Relaxed crystal structures

TiRuTeO7 (P63mc), relaxed in r2SCAN+rVV10:
{"group": "P6_3mc", "cell": {"a": 5.794, "c": 9.055}, "sites": [["Ti", "2b", "1/3", "2/3", 0], ["Ru", "2b", "1/3", "2/3", 0.3299], ["Te", "2a", 0, 0, 0.2162], ["O", "2a", 0, 0, 0.415], ["O", "6c", 0.1893, 0.8107, 0.1749], ["O", "6c", 0.4989, 0.5011, 0.4222]]}

TiRuTeO7 (P21/c), relaxed in r2SCAN+rVV10:
{"group": "P2_1/n", "cell": {"a": 17.271, "b": 4.679, "c": 5.353, "beta": 91.63}, "sites": [["Ru", "4e", 0.2492, 0.232, -0.0114], ["Te", "4e", 0.1029, 0.2401, 0.3082], ["Ti", "4e", 0.0912, 0.7515, 0.8088], ["O", "4e", 0.2089, 0.9169, 0.807], ["O", "4e", 0.21, 0.0715, 0.3074], ["O", "4e", 0.1464, 0.4211, 0.0076], ["O", "4e", 0.1437, 0.5566, 0.512], ["O", "4e", 0.0746, 0.9225, 0.106], ["O", "4e", 0.0743, 0.0647, 0.6042], ["O", "4e", 0.0055, 0.41, 0.2506]]}

TiRuTeO7 (C2221), relaxed in r2SCAN+rVV10:
{"group": "C222_1", "cell": {"a": 4.95, "b": 19.081, "c": 4.491}, "sites": [["Te", "4b", 0.5, 0.0706, 0.25], ["Ti", "4b", 0, 0.1294, 0.75], ["Ru", "4b", 0.5, 0.2205, 0.75], ["O", "4a", 0.3374, 0, 0], ["O", "8c", 0.8155, 0.0729, 0.0132], ["O", "8c", 0.3299, 0.1423, -0.0008], ["O", "8c", 0.843, 0.2134, 0.9778]]}

TiRuTeO7 (P21/c), relaxed in r2SCAN+rVV10:
{"group": "P2_1/n", "cell": {"a": 5.44, "b": 17.482, "c": 4.613, "beta": 90.94}, "sites": [["Ru", "4e", 0.9982, 0.2493, 0.2454], ["Te", "4e", 0.295, 0.1014, 0.2357], ["Ti", "4e", 0.79, 0.0897, 0.7461], ["O", "4e", 0.7604, 0.2094, 0.9759], ["O", "4e", 0.2608, 0.2016, 0.0241], ["O", "4e", 1.0162, 0.149, 0.4421], ["O", "4e", 0.5136, 0.1458, 0.5317], ["O", "4e", 0.0756, 0.0701, 0.936], ["O", "4e", 0.5798, 0.0716, 0.0465], ["O", "4e", 0.2539, 0.0057, 0.4201]]}

TiRuTeO7 (P-1), relaxed in r2SCAN+rVV10:
{"group": "P-1", "cell": {"a": 8.894, "b": 4.677, "c": 5.363, "alpha": 90.2, "beta": 91.75, "gamma": 75.45}, "sites": [["Ru", "1d", 0.5, 0, 0], ["Ru", "1h", 0.5, 0.5, 0.5], ["Te", "2i", 0.2003, 0.1479, 0.3078], ["Ti", "2i", 0.1891, 0.6671, 0.8103], ["O", "2i", 0.4188, 0.7168, 0.8069], ["O", "2i", 0.4183, 0.869, 0.3073], ["O", "2i", 0.2905, 0.2818, 0.0121], ["O", "2i", 0.2894, 0.418, 0.5095], ["O", "2i", 0.148, 0.8521, 0.1069], ["O", "2i", 0.1483, 0.9961, 0.6041], ["O", "2i", 0.0054, 0.4086, 0.252]]}

TiRuTeO7 (P21/c), relaxed in r2SCAN+rVV10:
{"group": "P2_1/n", "cell": {"a": 16.938, "b": 4.732, "c": 5.366, "beta": 90.82}, "sites": [["Ti", "4e", 0.2576, 0.2519, 0.992], ["Te", "4e", 0.0976, 0.2348, 0.2768], ["Ru", "4e", 0.1043, 0.7576, 0.7829], ["O", "4e", 0.2148, 0.9314, 0.804], ["O", "4e", 0.2068, 0.0798, 0.2966], ["O", "4e", 0.1476, 0.4247, -0.0124], ["O", "4e", 0.1426, 0.5599, 0.4686], ["O", "4e", 0.0677, 0.9126, 0.0899], ["O", "4e", 0.0728, 0.0722, 0.5927], ["O", "4e", -0.0005, 0.418, 0.2561]]}

TiRuTeO7 (P21), relaxed in r2SCAN+rVV10:
{"group": "P2_1", "cell": {"a": 34.503, "b": 4.675, "c": 5.352, "beta": 91.85}, "sites": [["Ti", "2a", 0.0419, 0.2429, 0.5959], ["Ti", "2a", 0.1349, 0.7504, 0.2246], ["Ti", "2a", 0.2188, 0.25, 0.4164], ["Ti", "2a", 0.3117, 0.7425, 0.0401], ["Te", "2a", 0.0377, 0.7564, 0.1067], ["Te", "2a", 0.1391, 0.2368, 0.7137], ["Te", "2a", 0.2145, 0.7369, 0.9275], ["Te", "2a", 0.3159, 0.2545, 0.5391], ["Ru", "2a", 0.3902, 0.2606, 0.2292], ["Ru", "2a", 0.3907, 0.7615, 0.7394], ["Ru", "2a", 0.4634, 0.26, 0.9074], ["Ru", "2a", 0.4631, 0.7579, 0.4086], ["O", "2a", 0.0867, 0.5883, 0.156], ["O", "2a", 0.0517, 0.078, 0.3013], ["O", "2a", 0.0508, 0.9276, 0.8072], ["O", "2a", 0.0168, 0.5866, 0.3993], ["O", "2a", 0.0163, 0.4316, 0.908], ["O", "2a", 0.0901, 0.4049, 0.6645], ["O", "2a", 0.125, 0.9152, 0.5192], ["O", "2a", 0.126, 0.0657, 0.0133], ["O", "2a", 0.16, 0.4066, 0.4213], ["O", "2a", 0.1605, 0.5616, 0.9125], ["O", "2a", 0.2633, 0.9059, 0.9772], ["O", "2a", 0.2284, 0.4153, 0.1222], ["O", "2a", 0.2277, 0.5645, 0.6284], ["O", "2a", 0.1935, 0.9065, 0.2202], ["O", "2a", 0.193, 0.0612, 0.7283], ["O", "2a", 0.2671, 0.0863, 0.4827], ["O", "2a", 0.3022, 0.5731, 0.3369], ["O", "2a", 0.3023, 0.4304, 0.8354], ["O", "2a", 0.3383, 0.0729, 0.2434], ["O", "2a", 0.3374, 0.9419, 0.7438], ["O", "2a", 0.3699, 0.5759, 0.0362], ["O", "2a", 0.3699, 0.4285, 0.538], ["O", "2a", 0.4114, 0.9434, 0.43], ["O", "2a", 0.4118, 0.0717, 0.9311], ["O", "2a", 0.4419, 0.574, 0.7139], ["O", "2a", 0.4424, 0.4426, 0.2122], ["O", "2a", 0.4846, 0.9414, 0.1113], ["O", "2a", 0.4846, 0.0751, 0.6106]]}

TiRuTeO7 (Pmn21), relaxed in r2SCAN+rVV10:
{"group": "Pmn2_1", "cell": {"a": 9.784, "b": 7.557, "c": 6.793}, "sites": [["Ti", "2a", 0, 0.0355, 0], ["Ti", "2a", 0, 0.567, 0.0894], ["Ru", "4b", 0.2451, 0.2652, 0.2936], ["Te", "2a", 0, 0.4078, 0.6551], ["Te", "2a", 0, 0.8874, 0.4705], ["O", "2a", 0, 0.2491, 0.8692], ["O", "2a", 0, 0.791, 0.2085], ["O", "4b", 0.124, 0.5497, 0.8588], ["O", "4b", 0.1267, 0.0923, 0.2174], ["O", "4b", 0.1316, 0.4486, 0.2174], ["O", "4b", 0.1333, 0.9107, 0.8747], ["O", "4b", 0.1495, 0.7352, 0.5385], ["O", "4b", 0.1589, 0.2725, 0.5499]]}

TiRuTeO7 (P212121), relaxed in r2SCAN+rVV10:
{"group": "P2_12_12_1", "cell": {"a": 17.388, "b": 4.682, "c": 5.356}, "sites": [["Ru", "4a", 0.0008, 0.2299, 0.9882], ["Te", "4a", 0.1458, 0.2383, 0.3215], ["Ti", "4a", 0.158, 0.7473, 0.8233], ["O", "4a", 0.0403, 0.9142, 0.8117], ["O", "4a", 0.0394, 0.0704, 0.3112], ["O", "4a", 0.1033, 0.419, 0.017], ["O", "4a", 0.1057, 0.5542, 0.522], ["O", "4a", 0.1729, 0.9216, 0.1202], ["O", "4a", 0.1724, 0.0592, 0.6193], ["O", "4a", 0.2438, 0.4034, 0.2853]]}

TiRuTeO7 (C2), relaxed in r2SCAN+rVV10:
{"group": "C2", "cell": {"a": 4.635, "b": 20.63, "c": 4.514, "beta": 89.76}, "sites": [["Te", "2a", 0, 0.566, 0], ["Ti", "2b", 0, 0.1338, 0.5], ["Ru", "2a", 0, 0.716, 0], ["Ru", "2b", 0, 0.2875, 0.5], ["Te", "2a", 0, 0.8689, 0], ["Ti", "2b", 0, 0.4439, 0.5], ["O", "4c", 0.3308, 0.0045, 0.7509], ["O", "4c", 0.8188, 0.0763, 0.7387], ["O", "4c", 0.3259, 0.1421, 0.7873], ["O", "4c", 0.8138, 0.2151, 0.7077], ["O", "4c", 0.3187, 0.2897, 0.7946], ["O", "4c", 0.8163, 0.362, 0.7191], ["O", "4c", 0.3119, 0.4283, 0.7634]]}

TiRuTeO7 (P21212), relaxed in r2SCAN+rVV10:
{"group": "P2_12_12", "cell": {"a": 4.637, "b": 4.516, "c": 20.616}, "sites": [["Ru", "2b", 0, 0.5, 0.0337], ["Ti", "2b", 0, 0.5, 0.8823], ["Te", "2b", 0, 0.5, 0.184], ["Ti", "2a", 0, 0, 0.306], ["Te", "2a", 0, 0, 0.6169], ["Ru", "2a", 0, 0, 0.4628], ["O", "4c", 0.3137, 0.7924, 0.0377], ["O", "4c", 0.8245, 0.7136, 0.109], ["O", "4c", 0.3179, 0.761, 0.1757], ["O", "4c", 0.8324, 0.7476, 0.2469], ["O", "4c", 0.3127, 0.7373, 0.3239], ["O", "4c", 0.8175, 0.7804, 0.3894], ["O", "4c", 0.3175, 0.706, 0.4634]]}

TiRuTeO7 (C2221), relaxed in r2SCAN+rVV10:
{"group": "C222_1", "cell": {"a": 4.669, "b": 20.328, "c": 4.506}, "sites": [["Te", "4b", 0.5, 0.0648, 0.25], ["Ti", "4b", 0, 0.1313, 0.75], ["Ru", "4b", 0.5, 0.2159, 0.25], ["O", "4a", 0.3228, 0, 0], ["O", "8c", 0.8167, 0.0713, 0.9906], ["O", "8c", 0.324, 0.139, 0.0343], ["O", "8c", 0.8138, 0.2108, 0.9577]]}

TiRuTeO7 (P21), relaxed in r2SCAN+rVV10:
{"group": "P2_1", "cell": {"a": 17.144, "b": 4.711, "c": 5.334, "beta": 91.69}, "sites": [["Te", "2a", 0.0007, 0.25, 0.7501], ["Te", "2a", 0.2056, 0.2394, 0.8465], ["Ti", "2a", 0.197, 0.7551, 0.3474], ["Ti", "2a", 0.5058, 0.2417, 0.251], ["Ru", "2a", 0.354, 0.2354, 0.5306], ["Ru", "2a", 0.3559, 0.7383, 0.0472], ["O", "2a", 0.031, 0.0764, 0.4417], ["O", "2a", 0.0329, 0.9317, 0.9486], ["O", "2a", 0.1055, 0.4091, 0.7866], ["O", "2a", 0.1013, 0.6011, 0.2863], ["O", "2a", 0.1782, 0.9215, 0.6487], ["O", "2a", 0.1795, 0.0722, 0.1471], ["O", "2a", 0.2493, 0.4214, 0.5476], ["O", "2a", 0.2478, 0.5583, 0.0468], ["O", "2a", 0.3146, 0.9205, 0.344], ["O", "2a", 0.3145, 0.0706, 0.8448], ["O", "2a", 0.3959, 0.5571, 0.7321], ["O", "2a", 0.3978, 0.4263, 0.235], ["O", "2a", 0.4594, 0.9317, 0.0462], ["O", "2a", 0.4602, 0.0594, 0.5386]]}

SnRuTeO7 (P21/c), relaxed in r2SCAN+rVV10:
{"group": "P2_1/n", "cell": {"a": 17.467, "b": 4.73, "c": 5.421, "beta": 91.8}, "sites": [["Ru", "4e", 0.2494, 0.2285, -0.0056], ["Te", "4e", 0.1011, 0.2307, 0.3094], ["Sn", "4e", 0.094, 0.7402, 0.8093], ["O", "4e", 0.2105, 0.912, 0.8043], ["O", "4e", 0.2103, 0.0642, 0.305], ["O", "4e", 0.1473, 0.4098, 0.0147], ["O", "4e", 0.1459, 0.5571, 0.5047], ["O", "4e", 0.0707, 0.9155, 0.128], ["O", "4e", 0.074, 0.0917, 0.6119], ["O", "4e", 0.0101, 0.4268, 0.2491]]}

SnRuTeO7 (C2), relaxed in r2SCAN+rVV10:
{"group": "C2", "cell": {"a": 4.681, "b": 21.005, "c": 4.584, "beta": 89.25}, "sites": [["Te", "2a", 0, 0.566, 0], ["Sn", "2b", 0, 0.1374, 0.5], ["Ru", "2a", 0, 0.7176, 0], ["Ru", "2b", 0, 0.2893, 0.5], ["Te", "2a", 0, 0.8681, 0], ["Sn", "2b", 0, 0.445, 0.5], ["O", "4c", 0.313, 0.0076, 0.7643], ["O", "4c", 0.8114, 0.0726, 0.7438], ["O", "4c", 0.3313, 0.1447, 0.7959], ["O", "4c", 0.8122, 0.2186, 0.7077], ["O", "4c", 0.3185, 0.2906, 0.7958], ["O", "4c", 0.8205, 0.3616, 0.7183], ["O", "4c", 0.3282, 0.4276, 0.7697]]}

GeRuTeO7 (P21/c), relaxed in r2SCAN+rVV10:
{"group": "P2_1/n", "cell": {"a": 16.931, "b": 4.633, "c": 5.26, "beta": 92.44}, "sites": [["Ru", "4e", 0.2495, 0.2428, -0.0051], ["Te", "4e", 0.095, 0.2384, 0.3031], ["Ge", "4e", 0.0977, 0.7598, 0.804], ["O", "4e", 0.2073, 0.9133, 0.8104], ["O", "4e", 0.2088, 0.0831, 0.3111], ["O", "4e", 0.1437, 0.4301, 0.0057], ["O", "4e", 0.1422, 0.5694, 0.5131], ["O", "4e", 0.0724, 0.9112, 0.105], ["O", "4e", 0.0719, 0.0764, 0.6125], ["O", "4e", -0.0024, 0.4189, 0.2492]]}

GeRuTeO7 (C2), relaxed in r2SCAN+rVV10:
{"group": "C2", "cell": {"a": 4.589, "b": 20.309, "c": 4.428, "beta": 89.47}, "sites": [["Te", "2a", 0, 0.566, 0], ["Ge", "2b", 0, 0.1377, 0.5], ["Ru", "2a", 0, 0.7182, 0], ["Ru", "2b", 0, 0.291, 0.5], ["Te", "2a", 0, 0.8762, 0], ["Ge", "2b", 0, 0.4461, 0.5], ["O", "4c", 0.3217, 0.0044, 0.749], ["O", "4c", 0.8231, 0.0775, 0.7355], ["O", "4c", 0.3221, 0.1445, 0.7814], ["O", "4c", 0.821, 0.2162, 0.7038], ["O", "4c", 0.322, 0.2939, 0.7934], ["O", "4c", 0.8285, 0.3682, 0.7174], ["O", "4c", 0.3182, 0.4354, 0.7527]]}

TiRuTeO7 (P21/c), relaxed in r2SCAN:
{"group": "P2_1/n", "cell": {"a": 17.332, "b": 4.695, "c": 5.372, "beta": 91.72}, "sites": [["Ru", "4e", 0.2491, 0.2306, -0.0118], ["Te", "4e", 0.1033, 0.2388, 0.306], ["Ti", "4e", 0.0912, 0.7513, 0.8062], ["O", "4e", 0.2091, 0.9174, 0.8056], ["O", "4e", 0.21, 0.0695, 0.3057], ["O", "4e", 0.1467, 0.4205, 0.007], ["O", "4e", 0.1438, 0.5541, 0.5113], ["O", "4e", 0.0752, 0.9234, 0.1018], ["O", "4e", 0.0749, 0.0615, 0.6001], ["O", "4e", 0.0059, 0.4064, 0.2504]]}
